Relaxed structures: Ga3ScO6

In Ga3ScO6, a fraction x of the Sc atoms was replaced by Al. Every composition used one cell of 20 atoms with 2 of these sites, and the atoms and the lattice relaxed.

Ga3ScO6 (R-3), relaxed in BEEF-vdW (VASP):
{"group": "R-3", "cell": {"a": 8.632, "c": 10.284}, "sites": [["Ga", "18f", 0.0411, 0.2666, 0.2105], ["O", "18f", 0.017, 0.2135, 0.3935], ["O", "18f", 0.0173, 0.1909, 0.868], ["Sc", "3a", 0, 0, 0], ["Sc", "3b", 0, 0, 0.5]]}

Ga3ScO6 (R-3), relaxed in r2SCAN+D3(BJ)-ATM (our DFT code):
{"group": "R-3", "cell": {"a": 8.507, "c": 10.003}, "sites": [["Ga", "18f", 0.0397, 0.2662, 0.2077], ["O", "18f", 0.0134, 0.2142, 0.3933], ["O", "18f", 0.0191, 0.191, 0.8662], ["Sc", "3a", 0, 0, 0], ["Sc", "3b", 0, 0, 0.5]]}

Ga6ScAlO12 (R-3), relaxed in PBEsol (our DFT code):
{"group": "R-3", "cell": {"a": 8.457, "c": 9.756}, "sites": [["Al", "3a", 0, 0, 0], ["Ga", "18f", 0.0358, 0.2622, 0.2032], ["O", "18f", 0.0145, 0.2188, 0.3954], ["O", "18f", 0.0228, 0.1838, 0.8767], ["Sc", "3b", 0, 0, 0.5]]}

Ga6ScAlO12 (R-3), relaxed in BEEF-vdW (VASP):
{"group": "R-3", "cell": {"a": 8.592, "c": 9.858}, "sites": [["Al", "3a", 0, 0, 0], ["Ga", "18f", 0.0341, 0.2611, 0.2033], ["O", "18f", 0.0137, 0.2182, 0.3955], ["O", "18f", 0.0227, 0.1829, 0.877], ["Sc", "3b", 0, 0, 0.5]]}

Ga6ScAlO12 (R-3), relaxed in r2SCAN+D3(BJ)-ATM (our DFT code):
{"group": "R-3", "cell": {"a": 8.451, "c": 9.67}, "sites": [["Al", "3a", 0, 0, 0], ["Ga", "18f", 0.0347, 0.2616, 0.2021], ["O", "18f", 0.0129, 0.2187, 0.3948], ["O", "18f", 0.0227, 0.1834, 0.8765], ["Sc", "3b", 0, 0, 0.5]]}

Ga3AlO6 (R-3), relaxed in r2SCAN (our DFT code):
{"group": "R-3", "cell": {"a": 8.246, "c": 9.795}, "sites": [["Al", "3a", 0, 0, 0], ["Al", "3b", 0, 0, 0.5], ["Ga", "18f", 0.0424, 0.2666, 0.2086], ["O", "18f", 0.021, 0.1867, 0.8789], ["O", "18f", 0.0212, 0.2049, 0.3982]]}

Ga3AlO6 (R-3), relaxed in r2SCAN+D3(BJ)-ATM (our DFT code):
{"group": "R-3", "cell": {"a": 8.232, "c": 9.771}, "sites": [["Al", "3a", 0, 0, 0], ["Al", "3b", 0, 0, 0.5], ["Ga", "18f", 0.0424, 0.2667, 0.2084], ["O", "18f", 0.0208, 0.2047, 0.3981], ["O", "18f", 0.021, 0.1867, 0.8789]]}
